Relaxed structures: Fm-3m TaC(100) on Pnma Co2Si(100)

5 cells of TaC(100) on 2 of Co2Si(100), with [031] along [001]; the film is strained by +3.9% and −0.9% in the plane and −0.2% along its normal. The learned potential PET-MAD placed the film on the substrate, for up to three pairs of terminations. DFT then relaxed up to 6 Å on each side of the interface, with the rest of the substrate held and the rest of the film rigid, and the same atoms of each slab alone.

The interface (30 C, 40 Co, 20 Si and 30 Ta atoms), relaxed in r2SCAN+rVV10:
120
Lattice="0 6.9824 0 -7.3186 0 0 0 0 38.4" pbc="T T F"
Co -6.405 0.477 7.27
Co -2.746 0.477 7.27
Si -6.402 2.716 7.397
Si -2.743 2.716 7.397
Si -4.576 6.288 7.858
Si -0.916 6.288 7.858
Co -4.572 3.939 8.006
Co -0.913 3.939 8.006
Co -4.575 1.61 8.508
Co -0.915 1.61 8.508
Co -6.405 5.402 8.853
Co -2.745 5.402 8.853
Si -6.403 0.704 9.613
Si -2.744 0.704 9.613
Co -6.404 3.042 9.62
Co -2.745 3.042 9.62
Si -4.573 4.23 10.219
Si -0.914 4.23 10.219
Co -4.575 6.541 10.257
Co -0.916 6.541 10.257
Co -4.574 1.945 10.929
Co -0.915 1.945 10.929
Co -6.404 5.035 11.289
Co -2.745 5.035 11.289
Co -6.404 0.446 11.908
Co -2.745 0.446 11.908
Si -6.403 2.755 12.058
Si -2.744 2.755 12.058
Si -4.574 6.244 12.539
Si -0.915 6.244 12.539
Co -4.574 3.944 12.666
Co -0.915 3.944 12.666
Co -4.573 1.52 13.317
Co -0.918 1.516 13.347
Co -2.747 5.45 13.704
Co -6.4 5.462 13.674
Co -6.405 3.033 14.325
Co -2.75 3.017 14.339
Si -6.405 0.745 14.437
Si -2.75 0.736 14.459
Si -4.556 4.218 14.915
Si -0.915 4.215 14.889
Co -4.574 6.533 15.044
Co -0.912 6.524 15.06
Co -4.628 1.98 15.747
Co -0.916 2.051 15.841
Co -6.419 4.98 16.006
Co -2.653 4.964 16.098
Co -6.469 0.441 16.64
Co -2.726 0.449 16.68
Si -2.791 2.613 17.052
Si -6.512 2.826 17.166
Co -4.485 4.04 17.26
Si -0.893 5.968 17.297
Si -4.696 6.401 17.311
Co -4.699 1.675 18.168
Co -1.274 3.704 18.236
Co -0.747 1.161 18.257
Co -6.367 5.053 18.349
Co -2.907 5.736 18.395
C -0.26 0.706 20.048
C -4.646 2.032 20.033
Ta -6.763 2.746 20.05
C -1.696 3.463 20.046
Ta -2.514 1.351 20.065
Ta -3.918 4.107 20.073
C -6.091 4.853 20.146
Ta -0.947 5.613 20.123
Ta -5.315 6.911 20.079
C -3.172 6.227 20.154
Ta -0.227 0.669 22.244
C -2.442 1.358 22.236
C -6.824 2.747 22.238
Ta -1.685 3.443 22.218
C -3.898 4.137 22.244
C -5.359 6.938 22.249
Ta -4.649 2.049 22.257
Ta -6.088 4.837 22.262
C -0.971 5.547 22.274
Ta -3.183 6.238 22.277
C -0.239 0.657 24.466
Ta -2.433 1.35 24.474
C -4.63 2.049 24.467
Ta -6.824 2.749 24.488
C -1.702 3.448 24.466
Ta -3.898 4.144 24.48
C -6.096 4.844 24.482
Ta -0.962 5.538 24.485
C -3.166 6.24 24.486
Ta -5.371 6.942 24.49
Ta -0.24 0.654 26.688
C -2.436 1.353 26.688
Ta -4.631 2.051 26.688
C -6.827 2.749 26.688
Ta -1.704 3.447 26.688
C -3.899 4.146 26.688
Ta -6.095 4.844 26.688
C -0.972 5.542 26.688
Ta -3.167 6.24 26.688
C -5.363 6.939 26.688
C -0.241 0.653 28.927
Ta -2.436 1.351 28.853
C -4.632 2.05 28.927
Ta -6.827 2.747 28.853
C -1.705 3.446 28.927
Ta -3.9 4.144 28.853
C -6.096 4.843 28.927
Ta -0.972 5.54 28.853
C -3.168 6.239 28.927
Ta -5.363 6.937 28.853
Ta -0.238 0.656 30.976
Ta -4.629 2.053 30.976
Ta -1.702 3.449 30.976
Ta -6.093 4.846 30.976
Ta -3.165 6.242 30.976
C -2.434 1.353 31.189
C -6.825 2.749 31.189
C -3.898 4.146 31.189
C -0.971 5.542 31.189
C -5.362 6.939 31.189

The strained slab of Fm-3m TaC(100) alone (30 C and 30 Ta atoms), relaxed in r2SCAN+rVV10:
60
Lattice="0 6.9824 0 -7.3186 0 0 0 0 25.6" pbc="T T F"
C -0.237 0.693 7.217
C -4.628 2.09 7.217
C -1.701 3.486 7.217
C -6.092 4.883 7.217
C -3.164 6.279 7.217
Ta -2.432 1.391 7.394
Ta -6.824 2.788 7.394
Ta -3.896 4.184 7.394
Ta -0.969 5.581 7.394
Ta -5.36 6.977 7.394
C -2.433 1.391 9.449
C -6.824 2.787 9.449
C -3.896 4.184 9.449
C -0.969 5.58 9.449
C -5.36 6.977 9.449
Ta -0.237 0.693 9.515
Ta -4.628 2.089 9.515
Ta -1.701 3.486 9.515
Ta -6.092 4.882 9.515
Ta -3.164 6.279 9.515
C -0.237 0.693 11.712
Ta -2.433 1.392 11.665
C -4.629 2.09 11.712
Ta -6.824 2.788 11.665
C -1.701 3.486 11.712
Ta -3.897 4.184 11.665
C -6.092 4.883 11.712
Ta -0.969 5.581 11.665
C -3.165 6.279 11.712
Ta -5.361 6.978 11.665
Ta -0.237 0.693 13.905
C -2.432 1.391 13.905
Ta -4.628 2.09 13.905
C -6.823 2.788 13.905
Ta -1.7 3.486 13.905
C -3.896 4.184 13.905
Ta -6.091 4.883 13.905
C -0.969 5.581 13.905
Ta -3.164 6.279 13.905
C -5.36 6.977 13.905
C -0.238 0.692 16.144
Ta -2.432 1.39 16.07
C -4.629 2.088 16.144
Ta -6.824 2.786 16.07
C -1.702 3.485 16.144
Ta -3.896 4.183 16.07
C -6.093 4.881 16.144
Ta -0.969 5.579 16.07
C -3.165 6.278 16.144
Ta -5.36 6.976 16.07
Ta -0.234 0.695 18.193
Ta -4.626 2.091 18.193
Ta -1.698 3.488 18.193
Ta -6.089 4.884 18.193
Ta -3.162 6.281 18.193
C -2.431 1.391 18.406
C -6.822 2.788 18.406
C -3.895 4.184 18.406
C -0.967 5.581 18.406
C -5.358 6.977 18.406

The interface (30 C, 40 Co, 20 Si and 30 Ta atoms), relaxed in r2SCAN+rVV10:
120
Lattice="0 6.9824 0 -7.3186 0 0 0 0 38.4" pbc="T T F"
Co -6.401 5.004 7.125
Co -2.742 5.004 7.125
Co -6.402 0.459 7.697
Co -2.743 0.459 7.697
Si -6.403 2.738 7.703
Si -2.744 2.738 7.703
Si -4.572 6.22 8.038
Si -0.913 6.22 8.038
Co -4.573 3.953 8.39
Co -0.914 3.953 8.39
Co -4.573 1.607 8.872
Co -0.914 1.607 8.872
Co -6.403 5.461 9.336
Co -2.744 5.461 9.336
Si -6.402 0.756 10.048
Si -2.743 0.756 10.048
Co -6.404 3.062 9.991
Co -2.745 3.062 9.991
Si -4.574 4.227 10.627
Si -0.914 4.227 10.627
Co -4.574 6.537 10.657
Co -0.915 6.537 10.657
Co -4.575 1.944 11.315
Co -0.915 1.944 11.315
Co -6.404 5.034 11.71
Co -2.744 5.034 11.71
Co -6.404 0.453 12.322
Co -2.744 0.453 12.322
Si -6.404 2.753 12.45
Si -2.744 2.753 12.45
Si -4.574 6.244 12.942
Si -0.915 6.244 12.942
Co -4.574 3.945 13.087
Co -0.917 3.947 13.078
Co -4.581 1.542 13.714
Co -0.906 1.529 13.68
Co -6.398 5.435 14.112
Co -2.747 5.433 14.1
Co -2.742 3.033 14.743
Si -6.393 0.744 14.815
Si -2.743 0.731 14.763
Co -6.416 3.046 14.752
Si -4.595 4.227 15.382
Si -0.934 4.204 15.38
Co -4.571 6.549 15.405
Co -0.897 6.501 15.384
Co -0.91 1.917 16.037
Co -4.574 2.028 16.174
Co -2.802 5.029 16.51
Co -6.466 5.009 16.584
Co -2.718 0.451 16.942
Co -6.322 0.505 17.048
Si -6.519 2.813 17.317
Si -2.67 2.762 17.292
Si -4.594 6.106 17.612
Si -0.867 6.346 17.61
Co -4.608 3.827 18.127
Co -1.366 4.28 18.44
Co -4.268 1.317 18.525
Co -0.846 1.615 18.45
C -4.941 3.03 19.949
C -3.547 0.29 20.119
Ta -2.743 2.411 20.218
Ta -7.031 3.747 20.238
C -1.999 4.467 20.196
Ta -5.847 0.876 20.275
C -0.601 1.649 20.269
Ta -4.277 5.227 20.29
C -6.436 5.842 20.26
Ta -1.296 6.507 20.28
Ta -3.509 0.285 22.411
C -5.726 0.967 22.409
Ta -0.611 1.686 22.394
C -2.774 2.37 22.393
Ta -4.943 3.047 22.369
C -7.159 3.754 22.406
Ta -2.059 4.454 22.388
C -4.243 5.157 22.416
C -1.314 6.547 22.419
Ta -6.437 5.842 22.471
C -3.51 0.27 24.624
Ta -5.685 0.956 24.613
C -0.585 1.661 24.63
Ta -2.803 2.364 24.634
C -4.974 3.06 24.604
Ta -7.153 3.756 24.632
C -2.045 4.455 24.617
Ta -4.243 5.16 24.607
Ta -1.334 6.554 24.62
C -6.437 5.85 24.653
Ta -3.51 0.269 26.84
C -5.705 0.967 26.84
Ta -0.583 1.665 26.84
C -2.778 2.363 26.84
Ta -4.974 3.062 26.84
C -7.169 3.76 26.84
Ta -2.046 4.458 26.84
C -4.242 5.156 26.84
Ta -6.437 5.855 26.84
C -1.314 6.553 26.84
Ta -5.706 0.965 29.005
Ta -2.778 2.362 29.005
Ta -7.17 3.758 29.005
Ta -4.242 5.155 29.005
Ta -1.315 6.551 29.005
C -3.511 0.267 29.078
C -0.584 1.664 29.078
C -4.975 3.06 29.078
C -2.047 4.457 29.078
C -6.439 5.853 29.078
Ta -3.508 0.271 31.128
Ta -0.58 1.667 31.128
Ta -4.971 3.063 31.128
Ta -2.044 4.46 31.128
Ta -6.435 5.856 31.128
C -5.704 0.967 31.34
C -2.777 2.363 31.34
C -7.168 3.76 31.34
C -4.24 5.156 31.34
C -1.313 6.553 31.34

The interface (30 C, 40 Co, 20 Si and 30 Ta atoms), relaxed in r2SCAN+rVV10:
120
Lattice="0 6.9824 0 -7.3186 0 0 0 0 38.4" pbc="T T F"
Co -4.568 1.783 7.231
Co -0.908 1.783 7.231
Co -6.397 5.115 7.553
Co -2.738 5.115 7.553
Si -6.4 2.857 8.086
Si -2.74 2.857 8.086
Co -6.402 0.519 8.305
Co -2.743 0.519 8.305
Si -4.572 6.232 8.425
Si -0.913 6.232 8.425
Co -4.571 3.977 8.844
Co -0.912 3.977 8.844
Co -4.573 1.551 9.512
Co -0.913 1.551 9.512
Co -6.407 5.492 9.836
Co -2.747 5.492 9.836
Co -6.405 3.064 10.448
Co -2.745 3.064 10.448
Si -6.403 0.76 10.649
Si -2.744 0.76 10.649
Si -4.574 4.223 11.108
Si -0.915 4.223 11.108
Co -4.575 6.527 11.213
Co -0.916 6.527 11.213
Co -4.575 1.975 11.872
Co -0.916 1.975 11.872
Co -6.406 5.023 12.228
Co -2.746 5.023 12.228
Co -6.404 0.453 12.87
Co -2.744 0.453 12.87
Si -6.404 2.753 12.997
Si -2.744 2.753 12.997
Si -4.577 6.25 13.447
Si -0.913 6.26 13.463
Co -4.571 3.947 13.632
Co -0.917 3.943 13.62
Co -4.575 1.53 14.283
Co -0.919 1.523 14.276
Co -6.419 5.463 14.601
Co -2.727 5.479 14.599
Co -2.753 3.075 15.249
Co -6.411 3.085 15.287
Si -6.403 0.818 15.564
Si -2.743 0.787 15.614
Co -4.59 6.54 15.81
Si -4.582 4.235 15.925
Si -0.932 4.262 15.922
Co -0.887 6.566 15.897
Co -0.905 1.997 16.711
Co -4.583 1.953 16.765
Co -2.768 5.266 17.024
Co -6.407 5.129 17.053
Si -2.733 2.973 17.543
Si -6.386 2.878 17.772
Si -4.653 6.347 17.979
Co -6.493 0.56 18.093
Si -1.015 6.217 18.099
Co -2.802 0.747 18.239
Co -4.511 4.037 18.415
Co -0.901 3.986 18.436
C -0.057 2.701 20.024
C -1.372 5.368 19.98
C -5.804 6.864 19.984
C -2.898 1.2 20.121
Ta -5.044 1.89 20.088
Ta -6.464 4.776 20.116
Ta -0.757 0.64 20.248
C -4.352 4.016 20.236
Ta -2.316 3.257 20.262
Ta -3.512 6.065 20.27
C -5.096 1.925 22.307
Ta -7.249 2.648 22.32
C -6.556 4.741 22.307
Ta -1.41 5.426 22.334
Ta -5.813 6.82 22.331
C -0.689 0.544 22.364
Ta -2.945 1.229 22.377
C -2.162 3.331 22.384
Ta -4.42 4.022 22.354
C -3.632 6.119 22.384
Ta -0.712 0.541 24.538
C -5.831 6.82 24.544
C -2.897 1.231 24.567
Ta -5.1 1.923 24.57
C -7.295 2.636 24.552
Ta -2.16 3.329 24.561
C -4.368 4.024 24.572
Ta -6.573 4.733 24.558
C -1.431 5.426 24.555
Ta -3.617 6.115 24.552
C -0.707 0.535 26.775
Ta -2.902 1.233 26.775
C -5.098 1.931 26.775
Ta -7.293 2.63 26.775
C -2.17 3.328 26.775
Ta -4.366 4.026 26.775
C -6.562 4.724 26.775
Ta -1.439 5.423 26.775
C -3.634 6.121 26.775
Ta -5.83 6.819 26.775
Ta -0.707 0.533 28.941
Ta -5.098 1.93 28.941
Ta -2.171 3.326 28.941
Ta -6.562 4.723 28.941
Ta -3.634 6.119 28.941
C -2.904 1.232 29.014
C -7.295 2.628 29.014
C -4.367 4.025 29.014
C -1.44 5.421 29.014
C -5.831 6.818 29.014
Ta -2.9 1.235 31.063
Ta -7.291 2.631 31.063
Ta -4.364 4.028 31.063
Ta -1.436 5.424 31.063
Ta -5.828 6.821 31.063
C -0.705 0.535 31.276
C -5.097 1.931 31.276
C -2.169 3.328 31.276
C -6.56 4.724 31.276
C -3.633 6.121 31.276
